Relaxed surfaces of Hf3Zr5N8 (R-3m)

Miller indices refer to the conventional cell with roughly a = 6.5 Å, c = 16.0 Å. A slab's termination, or an adsorbate's site, needn't be the most stable one. Unless it was free, the lattice is the bulk crystal's, which may come from another functional.

A (01-12) slab (9 Hf, 24 N and 15 Zr atoms), relaxed in r2SCAN with the first 16 atoms held:
48
Lattice="6.4492 0 0 0 6.462 0 0 0 26.4813" pbc="T T F"
Zr 0 0.026 12.1
Zr 3.225 0.026 12.1
N 1.588 1.666 12.135
N 4.861 1.666 12.135
Hf 0 3.257 12.1
Zr 3.225 3.257 12.1
N 1.588 4.847 12.065
N 4.861 4.847 12.065
N 0 3.214 14.348
N 0 0.082 14.382
N 3.225 0.081 14.416
Hf 1.612 1.648 14.382
Hf 4.837 1.648 14.382
N 3.225 3.214 14.382
Zr 1.612 4.879 14.382
Zr 4.837 4.879 14.382
N 1.639 1.598 7.445
N 4.81 1.598 7.445
N 1.636 4.881 7.53
N 4.813 4.881 7.53
Zr 0 0.033 7.652
Hf 3.225 0.025 7.657
Zr 0 3.216 7.67
Zr 3.225 3.222 7.653
Zr 1.601 1.641 9.833
Zr 4.848 1.641 9.833
N 3.225 3.294 9.806
Hf 1.606 4.857 9.847
Hf 4.843 4.857 9.847
N 0 6.429 9.805
N 3.225 6.436 9.763
N 0 3.3 9.853
Zr 0 0.058 16.646
Hf 3.225 0.052 16.636
N 1.639 1.63 16.628
N 4.81 1.63 16.628
Zr 0 3.253 16.648
Zr 3.225 3.257 16.646
N 1.633 4.91 16.721
N 4.816 4.91 16.721
Zr 1.599 1.673 18.813
Zr 4.85 1.673 18.813
Hf 1.605 4.886 18.829
Hf 4.844 4.886 18.829
N 3.225 0.001 18.949
N 0 3.331 19.031
N 3.225 3.329 19.018
N 0 6.46 19.017
